Relaxed point defects in Zr3SnO8 (P-43m)

Each is one defect in a periodic cell, named by the atoms that it adds and removes. Nearby atoms may have rearranged, and its site needn't be the most stable one. Unless it was free, the lattice is the bulk crystal's, which may come from another functional.

One interstitial N atom (NO64Sn8Zr24, charge +2, atomic moments summing to 0.8 μB), loosely relaxed in r2SCAN:
97
Lattice="10.257 0 0 0 10.257 0 0 0 10.257" pbc="T T T"
Zr 2.63 7.616 0.116
Zr 7.651 7.647 0.064
O 1.306 0.773 0.77
O 6.339 1.072 1.068
O 3.967 3.947 1.083
O 9.09 3.941 1.136
O 1.174 6.127 1.185
O 6.291 6.229 1.154
O 4.098 9.006 1.247
O 9.119 8.979 1.276
O 3.698 1.382 1.38
O 8.905 1.357 1.357
O 1.452 3.442 1.406
O 6.585 3.613 1.446
O 3.693 6.508 1.519
O 8.81 6.523 1.492
O 6.659 8.678 1.581
O 1.564 8.569 1.682
Zr 5.116 2.507 2.506
Zr 10.183 2.598 2.595
Zr 2.55 5.05 2.555
Zr 7.671 5.101 2.569
Zr 5.131 7.633 2.621
Zr 2.629 10.135 2.638
Zr 7.651 10.192 2.611
Zr 10.252 7.602 2.652
O 1.452 1.408 3.439
O 6.586 1.448 3.609
O 3.62 3.567 3.564
O 8.745 3.629 3.626
O 6.6 6.558 3.698
O 3.694 8.731 3.745
O 8.815 8.77 3.737
O 1.456 6.499 3.753
O 3.967 1.087 3.945
O 9.09 1.14 3.941
O 1.097 3.919 3.918
O 6.235 3.949 3.948
O 3.952 6.22 4.028
O 9.099 6.227 4.031
O 6.292 9.101 4.03
O 1.18 9.07 4.125
Zr 2.552 2.558 5.048
Sn 5.121 0.001 5.127
Zr 7.671 2.571 5.099
Sn 0.085 5.129 5.127
Sn 5.179 5.129 5.128
Sn 10.202 10.255 5.122
Zr 2.549 7.699 5.205
Zr 7.674 7.687 5.156
O 1.176 1.188 6.123
O 6.292 1.155 6.225
O 3.951 4.029 6.216
O 9.099 4.032 6.224
O 1.098 6.337 6.335
O 6.237 6.308 6.305
O 9.094 9.124 6.316
O 3.971 9.166 6.305
O 3.694 1.52 6.506
O 8.81 1.493 6.522
O 1.455 3.756 6.498
O 6.6 3.701 6.557
O 8.746 6.633 6.631
O 6.591 8.809 6.645
O 3.625 6.683 6.682
O 1.456 8.846 6.808
Zr 2.63 0.118 7.614
Zr 7.652 0.066 7.645
Zr 5.131 2.623 7.63
Zr 10.251 2.653 7.601
Zr 2.55 5.207 7.697
Zr 7.673 5.158 7.685
Zr 5.121 7.749 7.748
Zr 10.184 7.661 7.658
O 1.564 1.684 8.566
O 6.658 1.582 8.675
O 3.694 3.747 8.728
O 8.815 3.739 8.767
O 6.59 6.646 8.807
O 1.456 6.81 8.843
O 3.695 8.869 8.867
O 8.902 8.901 8.898
O 4.098 1.249 9.005
O 9.118 1.279 8.979
O 6.292 4.03 9.1
O 1.18 4.127 9.069
O 9.095 6.319 9.123
O 3.97 6.307 9.165
O 6.335 9.187 9.185
O 1.293 9.474 9.472
Zr 2.629 2.64 10.132
Zr 7.652 2.612 10.19
N 2.109 10.249 10.248
Sn 5.02 0 10.256
Sn 9.769 0.001 10.256
Sn 5.122 5.129 10.256
Sn 10.201 5.124 10.253

One interstitial N atom (NO64Sn8Zr24, charge +4, atomic moments summing to 0.9 μB), loosely relaxed in r2SCAN:
97
Lattice="10.257 0 0 0 10.257 0 0 0 10.257" pbc="T T T"
Sn 5.139 5.132 0.04
O 1.011 0.991 1.058
O 9.252 3.877 1.118
O 6.302 6.31 1.14
O 3.877 9.244 1.107
O 5.988 1.25 1.23
O 4.022 4.017 1.211
O 1.245 5.972 1.224
O 9.07 9.069 1.175
O 8.572 1.416 1.425
O 8.849 6.521 1.4
O 1.411 8.552 1.416
O 6.521 8.858 1.399
O 6.708 3.706 1.489
O 3.7 6.706 1.488
O 3.292 1.686 1.723
O 1.699 3.275 1.72
Zr 2.433 9.942 2.444
N 2.44 2.426 2.457
Zr 9.954 2.45 2.47
Zr 7.721 5.163 2.582
Zr 10.176 7.649 2.599
Zr 5.16 7.726 2.582
Zr 7.657 10.184 2.602
Zr 5.288 2.657 2.666
Zr 2.652 5.288 2.658
O 1.708 1.692 3.317
O 6.607 6.609 3.639
O 3.641 8.819 3.649
O 6.729 1.492 3.684
O 8.803 3.64 3.653
O 3.79 3.805 3.745
O 1.49 6.72 3.682
O 8.74 8.739 3.677
O 9.255 1.095 3.894
O 1.094 9.247 3.887
O 6.343 4.003 4.016
O 9.135 6.238 3.976
O 4.002 6.352 4.011
O 6.241 9.136 3.974
O 4.09 1.337 4.091
O 1.3 4.063 4.069
Sn 5.126 0.04 5.134
Sn 0.042 5.124 5.137
Sn 5.125 5.133 5.102
Zr 7.728 2.57 5.173
Zr 2.573 7.729 5.165
Zr 7.671 7.67 5.159
Sn 10.242 10.235 5.222
Zr 2.681 2.677 5.279
O 1.253 1.259 6.001
O 6.318 1.132 6.296
O 4.021 4.016 6.313
O 9.141 3.967 6.254
O 1.136 6.32 6.291
O 6.257 6.254 6.26
O 3.969 9.139 6.25
O 9.072 9.07 6.278
O 8.87 1.395 6.539
O 1.397 8.872 6.532
O 6.632 3.629 6.621
O 3.633 6.628 6.615
O 8.773 6.584 6.591
O 6.586 8.771 6.59
O 3.704 1.492 6.724
O 1.494 3.708 6.718
Zr 5.183 2.576 7.713
Zr 10.212 2.596 7.669
Zr 2.584 5.177 7.71
Zr 7.677 5.15 7.674
Zr 5.154 7.673 7.673
Zr 10.241 7.674 7.668
Zr 2.601 10.205 7.671
Zr 7.675 10.239 7.67
O 1.44 1.435 8.603
O 6.544 1.399 8.844
O 3.655 3.648 8.759
O 8.773 3.697 8.769
O 1.402 6.535 8.836
O 6.587 6.583 8.775
O 3.691 8.759 8.759
O 8.818 8.82 8.811
O 9.084 1.186 9.083
O 6.253 3.969 9.135
O 3.973 6.244 9.134
O 9.078 6.301 9.078
O 1.183 9.077 9.078
O 6.295 9.073 9.077
O 3.902 1.116 9.262
O 1.127 3.893 9.261
Zr 2.514 2.504 9.97
Sn 10.14 10.137 10.14
Zr 7.657 2.595 10.193
Sn 10.213 5.188 10.222
Zr 2.596 7.646 10.183
Zr 7.672 7.67 10.239
Sn 5.202 10.216 10.233

One interstitial Cl atom (ClO64Sn8Zr24, charge +1), loosely relaxed in r2SCAN:
97
Lattice="10.257 0 0 0 10.257 0 0 0 10.257" pbc="T T T"
Sn 0.1 0.079 0.043
Sn 5.111 0.11 0.014
Sn 5.168 4.957 0.043
Zr 7.645 7.74 0.007
Zr 7.787 2.514 0.069
Sn 10.159 5.199 0.1
Zr 2.647 7.619 0.054
Zr 2.487 2.906 0.417
O 6.431 1.081 1.131
O 3.887 1.537 1.091
O 6.209 6.261 1.128
O 3.989 9.126 1.099
O 9.108 9.14 1.084
O 9.097 3.961 1.211
O 1.121 6.311 1.223
O 1.411 8.856 1.184
O 1.245 1.189 1.339
O 6.518 3.651 1.381
O 3.924 4.127 1.414
O 8.76 6.564 1.354
O 8.893 1.457 1.527
O 6.602 8.761 1.512
O 3.587 6.649 1.613
O 1.373 3.742 1.83
Zr 10.237 7.726 2.481
Zr 2.55 10.201 2.549
Zr 5.115 2.541 2.614
Zr 7.64 5.142 2.562
Zr 5.144 7.696 2.564
Zr 7.695 10.244 2.563
Zr 2.563 5.175 2.748
Zr 10.222 2.526 2.761
O 4.186 0.859 3.481
O 6.644 1.506 3.634
O 6.602 6.633 3.625
O 3.537 8.615 3.636
O 8.728 8.741 3.614
O 1 9.216 3.629
O 8.704 3.648 3.673
O 1.508 1.429 3.842
O 3.598 3.476 3.817
O 1.406 6.615 3.751
O 6.204 4.002 3.947
O 9.089 6.249 3.855
O 6.226 9.132 4.02
O 9.11 1.13 4.068
O 4.011 6.093 4.072
O 1.065 3.96 4.269
Sn 5.023 0.028 5.102
Zr 7.647 2.542 5.095
Zr 7.642 7.735 5.1
Sn 0.066 10.182 5.085
Sn 10.164 5.276 5.185
Zr 2.711 7.426 5.152
Zr 2.398 2.615 5.332
Sn 5.131 4.985 5.302
O 3.476 1.037 6.067
O 1.385 8.649 6.226
O 4.075 8.827 6.177
O 6.143 1.193 6.262
O 9.127 3.973 6.293
O 6.337 6.25 6.258
O 9.076 9.163 6.25
O 3.956 3.816 6.442
O 1.281 6.091 6.359
O 0.963 1.064 6.463
O 6.614 3.725 6.54
O 8.885 6.592 6.459
O 8.584 1.487 6.624
O 6.599 8.756 6.63
O 3.78 6.41 6.664
O 1.485 3.518 6.986
Zr 2.603 9.82 7.337
Zr 10.018 2.492 7.616
Zr 7.775 5.17 7.696
Zr 5.193 7.628 7.738
Zr 10.217 7.74 7.712
Zr 7.644 10.209 7.72
Zr 5.322 2.657 7.782
Zr 2.556 5.128 7.862
O 4.329 0.854 8.507
O 1.539 6.82 8.74
O 3.588 8.652 8.708
O 8.685 8.69 8.728
O 0.981 9.374 8.741
Cl 2.576 1.421 8.805
O 6.651 1.535 8.835
O 6.7 6.621 8.755
O 8.929 3.701 8.887
O 6.445 4.05 9.041
O 9.214 6.265 8.994
O 8.983 1.009 9.144
O 3.943 3.62 9.101
O 4.06 6.229 9.225
O 6.21 9.124 9.159
O 0.933 1.912 9.274
O 1.528 4.399 9.535

One interstitial Cl atom (ClO64Sn8Zr24, charge +3), loosely relaxed in r2SCAN:
97
Lattice="10.257 0 0 0 10.257 0 0 0 10.257" pbc="T T T"
Sn 0.11 0.049 0.108
Sn 10.244 5.139 0.143
O 0.912 1.745 0.913
O 3.921 4.171 0.931
O 1.215 6.489 1.035
O 9.025 3.92 1.14
O 6.289 6.272 1.145
O 9.142 9.085 1.108
O 6.167 1.156 1.151
O 4.037 9.292 1.237
O 6.562 3.653 1.397
O 8.851 6.532 1.434
O 3.739 6.879 1.375
O 6.653 8.78 1.425
O 1.423 9.043 1.419
O 8.671 1.403 1.52
O 3.493 1.529 1.587
O 1.063 4.206 2.04
Cl 2.226 2.826 2.099
Zr 2.723 5.538 2.395
Zr 5.257 2.543 2.524
Zr 7.62 5.145 2.528
Zr 5.262 7.733 2.559
Zr 10.252 7.686 2.554
Zr 7.652 10.215 2.576
Zr 9.966 2.522 2.716
Zr 2.653 10.057 2.722
O 3.267 3.545 3.265
O 1.243 1.095 3.639
O 8.835 8.801 3.634
O 6.538 1.466 3.664
O 8.54 3.66 3.669
O 1.469 6.484 3.653
O 6.67 6.638 3.654
O 3.725 8.685 3.722
O 6.005 4.01 3.846
O 4.046 6.183 3.878
O 9.156 6.25 3.938
O 1.198 8.88 4.039
O 6.288 9.137 3.977
O 8.968 1.134 4.065
O 3.902 1.151 4.053
O 0.798 3.46 4.394
Sn 0.036 10.206 4.989
Sn 10.221 5.091 5.131
Zr 7.756 7.685 5.145
Sn 5.114 10.254 5.131
Zr 7.651 2.519 5.198
Sn 5.134 5.148 5.216
Zr 2.584 7.596 5.173
Zr 2.415 2.447 5.258
O 3.799 3.886 5.928
O 1.216 6.17 6.222
O 6.361 6.291 6.247
O 9.198 9.111 6.239
O 1.134 1.034 6.268
O 6.293 1.118 6.257
O 9.047 3.966 6.287
O 4.038 9.035 6.266
O 6.489 3.717 6.52
O 3.79 6.479 6.542
O 8.761 1.476 6.642
O 8.865 6.567 6.568
O 1.564 8.68 6.627
O 6.676 8.767 6.595
O 3.685 1.39 6.661
O 1.469 3.569 6.837
Zr 5.215 2.472 7.649
Zr 10.211 2.487 7.716
Zr 2.546 5.149 7.67
Zr 7.771 5.088 7.691
Zr 0.022 7.677 7.672
Zr 5.204 7.679 7.663
Zr 2.565 10.195 7.653
Zr 7.776 10.193 7.692
O 3.788 3.704 8.55
O 1.537 1.462 8.699
O 1.553 6.681 8.692
O 8.821 8.707 8.737
O 6.626 1.391 8.773
O 8.849 3.618 8.8
O 6.641 6.536 8.784
O 3.779 8.879 8.803
O 6.357 3.921 9.064
O 9.191 6.213 9.099
O 4.012 6.34 9.08
O 6.359 9.043 9.096
O 1.174 9.171 9.105
O 9.153 1.07 9.158
O 4.057 1.215 9.177
O 1.314 4.087 9.347
Zr 2.703 2.609 9.922
Sn 5.244 5.175 10.115
Zr 2.576 7.791 10.128
Zr 7.713 2.534 10.232
Zr 7.777 7.672 10.219
Sn 5.199 10.19 10.181

One interstitial Cl atom (ClO64Sn8Zr24, charge +5), loosely relaxed in r2SCAN:
97
Lattice="10.257 0 0 0 10.257 0 0 0 10.257" pbc="T T T"
Sn 0.119 0.057 0.051
Sn 10.201 5.151 0.059
O 0.957 1.688 0.882
O 3.686 4.158 0.946
O 1.162 6.39 1.067
O 6.223 1.081 1.189
O 9.036 3.997 1.188
O 6.238 6.219 1.152
O 9.181 9.149 1.153
O 4.11 9.219 1.197
O 6.516 3.634 1.405
O 8.801 6.593 1.426
O 3.703 6.836 1.375
O 6.705 8.724 1.444
O 1.494 8.979 1.355
O 8.649 1.466 1.501
O 3.637 1.492 1.609
O 1.207 3.983 2.104
Cl 2.378 2.704 2.196
Zr 2.657 5.554 2.436
Zr 7.607 5.171 2.522
Zr 5.279 7.689 2.523
Zr 10.231 7.725 2.515
Zr 7.735 10.165 2.548
Zr 5.372 2.412 2.626
Zr 2.807 9.984 2.634
Zr 9.859 2.642 2.659
O 1.69 1.703 3.184
O 3.289 3.434 3.273
O 1.462 6.709 3.627
O 6.721 1.402 3.707
O 8.494 3.691 3.713
O 6.605 6.562 3.707
O 3.773 8.607 3.697
O 8.882 8.795 3.718
O 5.989 3.917 3.908
O 3.991 6.107 3.892
O 9.143 6.247 3.903
O 6.326 9.095 3.949
O 1.274 9.263 3.92
O 4.012 1.071 4.048
O 9.235 1.15 3.982
O 0.808 3.549 4.439
Zr 7.718 7.659 5.15
Sn 10.221 10.128 5.133
Sn 10.152 5.126 5.186
Sn 5.168 5.167 5.198
Zr 2.579 7.64 5.184
Sn 5.186 10.184 5.175
Zr 7.673 2.515 5.255
Zr 2.46 2.569 5.357
O 3.859 3.938 6.023
O 1.208 1.073 6.098
O 1.233 6.18 6.206
O 6.297 1.135 6.286
O 9.049 3.935 6.35
O 6.351 6.281 6.296
O 3.957 9.067 6.258
O 9.083 9.059 6.306
O 6.519 3.699 6.546
O 3.768 6.534 6.53
O 8.86 6.527 6.542
O 1.429 8.734 6.537
O 8.815 1.398 6.607
O 6.582 8.79 6.561
O 3.679 1.432 6.689
O 1.487 3.58 6.88
Zr 5.181 2.506 7.649
Zr 2.558 10.189 7.607
Zr 10.167 2.53 7.727
Zr 7.709 5.097 7.716
Zr 2.56 5.178 7.673
Zr 5.175 7.664 7.694
Zr 10.241 7.67 7.692
Zr 7.734 10.191 7.725
O 1.475 1.436 8.625
O 3.747 3.695 8.596
O 1.501 6.654 8.709
O 6.569 1.396 8.811
O 6.614 6.557 8.794
O 8.802 8.722 8.769
O 3.736 8.853 8.783
O 8.821 3.643 8.853
O 9.106 1.085 9.143
O 6.308 3.942 9.083
O 9.135 6.237 9.07
O 3.992 6.301 9.077
O 1.154 9.146 9.054
O 6.329 9.051 9.087
O 3.985 1.187 9.175
O 1.234 4.037 9.315
Zr 2.614 2.568 9.899
Zr 2.562 7.763 10.112
Zr 7.671 2.526 10.225
Sn 5.131 5.096 10.184
Zr 7.731 7.668 10.198
Sn 5.202 10.233 10.155

One interstitial Cl atom (ClO64Sn8Zr24, charge +7), loosely relaxed in r2SCAN:
97
Lattice="10.257 0 0 0 10.257 0 0 0 10.257" pbc="T T T"
Sn 0.004 0.065 0.016
Sn 10.163 5.214 0.044
O 0.942 1.639 0.863
O 3.506 4.189 0.862
O 9.043 3.962 1.126
O 1.156 6.343 1.122
O 6.134 1.082 1.192
O 6.239 6.213 1.17
O 9.154 9.125 1.158
O 4.036 9.252 1.192
O 8.593 1.401 1.368
O 6.486 3.651 1.413
O 8.8 6.572 1.39
O 3.705 6.805 1.371
O 6.646 8.727 1.411
O 1.457 8.924 1.403
O 3.552 1.568 1.684
Cl 2.425 2.697 2.263
Zr 9.846 2.506 2.475
Zr 7.637 5.164 2.528
Zr 2.62 5.534 2.47
Zr 5.245 7.681 2.53
Zr 10.208 7.737 2.524
Zr 7.692 10.134 2.524
Zr 5.439 2.392 2.647
O 1.167 3.958 2.575
Zr 2.736 9.944 2.652
O 1.7 1.707 3.279
O 3.418 3.419 3.28
O 6.828 1.44 3.669
O 8.807 3.761 3.738
O 1.367 6.578 3.731
O 6.571 6.558 3.699
O 3.684 8.549 3.671
O 8.821 8.813 3.697
O 9.306 1.15 3.899
O 6.207 3.922 3.933
O 3.978 6.067 3.892
O 9.06 6.328 3.874
O 6.271 9.109 3.925
O 1.206 9.172 3.933
O 4.104 1.005 4.066
Sn 5.213 5.154 5.149
Sn 10.116 5.254 5.122
Zr 7.679 7.696 5.121
Sn 10.222 10.163 5.141
Zr 7.764 2.573 5.21
O 1.339 3.796 5.157
Zr 2.546 7.614 5.206
Zr 2.836 2.28 5.28
Sn 5.234 10.135 5.295
O 4.148 3.687 5.936
O 1.403 0.992 5.951
O 6.394 1.191 6.241
O 3.929 8.971 6.243
O 9.172 3.971 6.335
O 1.14 6.212 6.332
O 6.308 6.308 6.295
O 9.07 9.066 6.289
O 8.927 1.389 6.522
O 3.728 6.435 6.514
O 8.818 6.552 6.502
O 6.539 8.839 6.543
O 1.547 3.585 6.611
O 6.665 3.701 6.582
O 1.414 8.717 6.575
O 3.851 1.258 6.723
Zr 5.213 2.589 7.63
Zr 2.519 10.161 7.625
Zr 10.087 2.597 7.744
Zr 7.687 5.168 7.69
Zr 2.509 5.301 7.748
Zr 5.145 7.646 7.692
Zr 10.199 7.693 7.689
Zr 7.735 10.23 7.696
O 1.461 1.527 8.477
O 3.602 3.682 8.47
O 6.548 1.384 8.793
O 8.692 3.668 8.811
O 6.572 6.556 8.807
O 1.446 6.699 8.809
O 8.8 8.788 8.794
O 3.728 8.851 8.796
O 9.102 6.271 9.032
O 9.095 1.159 9.071
O 6.162 3.94 9.097
O 3.951 6.305 9.072
O 6.311 9.053 9.056
O 1.161 9.223 9.088
O 3.936 1.227 9.235
O 1.092 4.041 9.175
Zr 2.559 2.58 9.845
Sn 5.159 10.22 10.127
Zr 7.58 2.565 10.176
Sn 5.064 5.128 10.246
Zr 7.699 7.676 10.18
Zr 2.547 7.812 10.176

One interstitial Cl atom (ClO64Sn8Zr24, charge +2, atomic moments summing to 0.9 μB), loosely relaxed in r2SCAN:
97
Lattice="10.257 0 0 0 10.257 0 0 0 10.257" pbc="T T T"
Sn 5.124 0.093 0.046
Sn 5.187 4.967 0.043
Zr 7.63 7.736 0.017
Sn 0.089 0.039 0.075
Zr 7.793 2.517 0.071
Sn 10.123 5.209 0.117
Zr 2.657 7.611 0.085
Zr 2.532 2.9 0.44
O 6.429 1.099 1.141
O 3.885 1.53 1.119
O 6.212 6.273 1.136
O 3.975 9.12 1.104
O 9.089 9.114 1.094
O 9.098 3.938 1.211
O 1.128 6.303 1.212
O 1.398 8.848 1.196
O 1.253 1.187 1.294
O 6.526 3.658 1.378
O 3.938 4.134 1.406
O 8.762 6.545 1.353
O 8.9 1.431 1.513
O 6.581 8.779 1.505
O 3.594 6.643 1.625
O 1.374 3.747 1.802
Zr 10.232 7.716 2.498
Zr 5.128 2.538 2.623
Zr 7.636 5.136 2.571
Zr 5.144 7.694 2.577
Zr 2.548 10.199 2.559
Zr 7.693 10.242 2.575
Zr 10.22 2.527 2.747
Zr 2.565 5.168 2.759
O 4.175 0.868 3.509
O 6.643 1.498 3.642
O 6.595 6.622 3.637
O 3.536 8.618 3.634
O 8.727 8.739 3.622
O 1.003 9.208 3.647
O 8.706 3.641 3.665
O 1.509 1.429 3.816
O 3.598 3.48 3.799
O 1.399 6.607 3.75
O 6.208 3.995 3.946
O 9.084 6.248 3.86
O 6.223 9.127 4.023
O 9.112 1.128 4.056
O 4.006 6.096 4.079
O 1.068 3.96 4.247
Sn 5.025 0.024 5.113
Zr 7.651 2.54 5.092
Zr 2.704 7.436 5.147
Zr 7.638 7.729 5.102
Sn 0.055 10.182 5.088
Sn 10.178 5.276 5.177
Zr 2.413 2.602 5.306
Sn 5.144 4.996 5.294
O 3.496 1.056 6.106
O 1.378 8.644 6.244
O 4.062 8.835 6.181
O 6.148 1.187 6.275
O 9.128 3.977 6.28
O 6.333 6.256 6.269
O 9.077 9.154 6.26
O 3.975 3.822 6.432
O 1.281 6.095 6.362
O 0.969 1.063 6.456
O 6.619 3.72 6.54
O 8.88 6.591 6.462
O 8.591 1.477 6.61
O 6.593 8.763 6.628
O 3.779 6.419 6.657
O 1.499 3.522 6.944
Zr 2.591 9.826 7.34
Zr 10.015 2.518 7.58
Zr 7.769 5.173 7.693
Zr 5.189 7.63 7.743
Zr 10.194 7.747 7.711
Zr 7.646 10.201 7.703
Zr 5.329 2.638 7.769
Zr 2.595 5.112 7.807
O 4.307 0.843 8.554
O 3.554 8.628 8.701
O 8.672 8.703 8.74
O 0.967 9.378 8.747
Cl 2.586 1.448 8.809
O 6.68 1.51 8.833
O 6.695 6.609 8.767
O 1.546 6.793 8.761
O 8.911 3.712 8.875
O 6.422 4.027 9.035
O 9.218 6.277 8.99
O 9.071 1.043 9.127
O 3.913 3.613 9.084
O 4.06 6.215 9.222
O 6.189 9.111 9.156
O 0.962 2.098 9.26
O 1.484 4.426 9.477

One interstitial Cl atom (ClO64Sn8Zr24, charge +4, atomic moments summing to 0.9 μB), loosely relaxed in r2SCAN:
97
Lattice="10.257 0 0 0 10.257 0 0 0 10.257" pbc="T T T"
Sn 0.105 0.055 0.095
Sn 10.205 5.15 0.092
O 0.936 1.694 0.945
O 3.941 4.165 0.936
O 1.213 6.405 1.043
O 6.173 1.163 1.125
O 9.075 3.902 1.138
O 6.291 6.267 1.145
O 9.139 9.091 1.097
O 4.037 9.306 1.269
O 6.611 3.654 1.41
O 8.849 6.532 1.398
O 3.723 6.868 1.368
O 6.638 8.777 1.405
O 1.428 9.006 1.411
O 8.668 1.4 1.507
O 3.507 1.556 1.597
Cl 2.299 2.781 2.147
O 1.054 4.135 2.317
Zr 2.722 5.515 2.417
Zr 5.302 2.55 2.509
Zr 7.647 5.156 2.523
Zr 5.246 7.721 2.543
Zr 10.254 7.687 2.534
Zr 7.647 10.193 2.556
Zr 9.935 2.467 2.692
Zr 2.64 10.045 2.732
O 3.322 3.509 3.275
O 6.552 1.451 3.646
O 1.479 6.521 3.647
O 6.66 6.625 3.648
O 8.83 8.803 3.618
O 1.243 1.141 3.686
O 8.607 3.681 3.684
O 3.718 8.67 3.729
O 6.057 3.978 3.878
O 4.057 6.158 3.866
O 9.146 6.284 3.897
O 1.191 8.908 4.023
O 6.285 9.124 3.958
O 3.907 1.113 4.064
O 8.965 1.133 4.061
O 0.925 3.612 4.493
Sn 0.036 10.218 5.002
Zr 7.732 7.703 5.12
Sn 5.129 10.225 5.14
Zr 7.636 2.537 5.177
Sn 5.15 5.144 5.209
Sn 10.15 5.185 5.167
Zr 2.574 7.6 5.172
Zr 2.509 2.384 5.277
O 3.834 3.864 5.928
O 6.278 1.143 6.24
O 1.22 6.18 6.233
O 9.181 9.11 6.225
O 1.141 1.036 6.276
O 9.056 3.96 6.285
O 6.359 6.302 6.251
O 4.025 9.038 6.283
O 6.501 3.724 6.531
O 3.787 6.476 6.525
O 8.869 6.561 6.524
O 8.749 1.473 6.628
O 1.55 8.688 6.618
O 6.649 8.788 6.567
O 3.685 1.382 6.68
O 1.456 3.554 6.794
Zr 5.215 2.485 7.652
Zr 10.18 2.476 7.701
Zr 7.752 5.095 7.681
Zr 2.548 5.173 7.666
Zr 0.01 7.697 7.668
Zr 5.19 7.687 7.657
Zr 2.553 10.189 7.668
Zr 7.758 10.201 7.68
O 3.759 3.7 8.533
O 1.525 1.475 8.698
O 1.528 6.68 8.696
O 8.804 8.721 8.719
O 6.629 1.401 8.756
O 8.854 3.642 8.802
O 6.617 6.533 8.786
O 3.764 8.871 8.828
O 9.149 1.087 9.146
O 6.345 3.923 9.072
O 9.165 6.236 9.058
O 3.986 6.327 9.058
O 6.339 9.05 9.076
O 1.159 9.168 9.097
O 4.05 1.22 9.183
O 1.314 4.087 9.36
Zr 2.694 2.614 9.929
Sn 5.231 5.192 10.11
Zr 2.553 7.771 10.13
Zr 7.704 2.536 10.208
Zr 7.766 7.688 10.201
Sn 5.182 10.186 10.183

One interstitial Cl atom (ClO64Sn8Zr24, charge +6, atomic moments summing to 0.9 μB), loosely relaxed in r2SCAN:
97
Lattice="10.257 0 0 0 10.257 0 0 0 10.257" pbc="T T T"
Sn 0.015 0.069 0.07
Sn 10.164 5.186 0.062
O 3.655 4.257 0.811
O 0.977 1.665 0.894
O 9.072 3.923 1.148
O 1.171 6.347 1.11
O 9.123 9.095 1.132
O 6.168 1.11 1.152
O 6.248 6.23 1.176
O 3.994 9.286 1.196
O 8.653 1.372 1.401
O 6.545 3.648 1.397
O 8.809 6.547 1.386
O 3.687 6.851 1.392
O 6.609 8.748 1.401
O 1.412 8.953 1.431
O 3.581 1.575 1.588
Cl 2.393 2.736 2.172
Zr 2.653 5.505 2.446
Zr 9.898 2.46 2.549
Zr 7.636 5.145 2.53
Zr 5.225 7.693 2.543
Zr 10.205 7.708 2.53
Zr 7.66 10.143 2.534
Zr 5.399 2.444 2.588
O 1.126 3.995 2.556
Zr 2.688 10.002 2.677
O 3.424 3.452 3.259
O 1.443 1.391 3.578
O 6.741 1.459 3.646
O 1.377 6.528 3.724
O 6.587 6.583 3.682
O 3.657 8.588 3.679
O 8.793 8.786 3.655
O 8.82 3.738 3.755
O 6.213 3.962 3.894
O 3.994 6.1 3.881
O 9.063 6.31 3.881
O 6.25 9.12 3.93
O 4.06 1.007 4.018
O 9.146 1.118 3.962
O 1.179 9.07 3.989
Sn 10.124 5.253 5.132
Zr 7.673 7.701 5.11
Sn 10.234 10.183 5.123
Zr 2.767 2.251 5.219
Zr 7.735 2.555 5.192
O 1.355 3.819 5.163
Sn 5.192 5.141 5.153
Zr 2.538 7.602 5.196
Sn 5.193 10.149 5.268
O 4.173 3.602 5.855
O 1.275 1.043 6.118
O 6.365 1.174 6.221
O 3.954 8.944 6.247
O 9.185 3.972 6.342
O 1.133 6.225 6.341
O 6.307 6.298 6.287
O 9.094 9.077 6.269
O 3.735 6.399 6.503
O 8.815 6.562 6.505
O 6.56 8.827 6.545
O 8.866 1.423 6.564
O 1.579 3.602 6.623
O 6.66 3.704 6.561
O 1.457 8.715 6.606
O 3.812 1.229 6.66
Zr 5.21 2.558 7.594
Zr 10.137 2.556 7.73
Zr 7.716 5.136 7.684
Zr 5.137 7.661 7.676
Zr 10.204 7.703 7.687
Zr 2.515 10.176 7.662
Zr 7.729 10.227 7.688
Zr 2.491 5.324 7.773
O 3.648 3.713 8.426
O 1.512 1.548 8.547
O 6.598 1.398 8.759
O 8.757 3.662 8.816
O 6.569 6.535 8.813
O 1.448 6.733 8.812
O 8.779 8.77 8.772
O 3.725 8.872 8.808
O 9.115 6.263 9.042
O 9.136 1.143 9.086
O 6.22 3.924 9.068
O 3.946 6.349 9.064
O 6.299 9.052 9.057
O 1.151 9.24 9.114
O 4.006 1.262 9.175
O 1.153 4.067 9.193
Zr 2.643 2.633 9.855
Sn 5.15 10.218 10.141
Zr 7.63 2.547 10.178
Sn 5.155 5.191 10.153
Zr 7.706 7.686 10.198
Zr 2.541 7.833 10.201
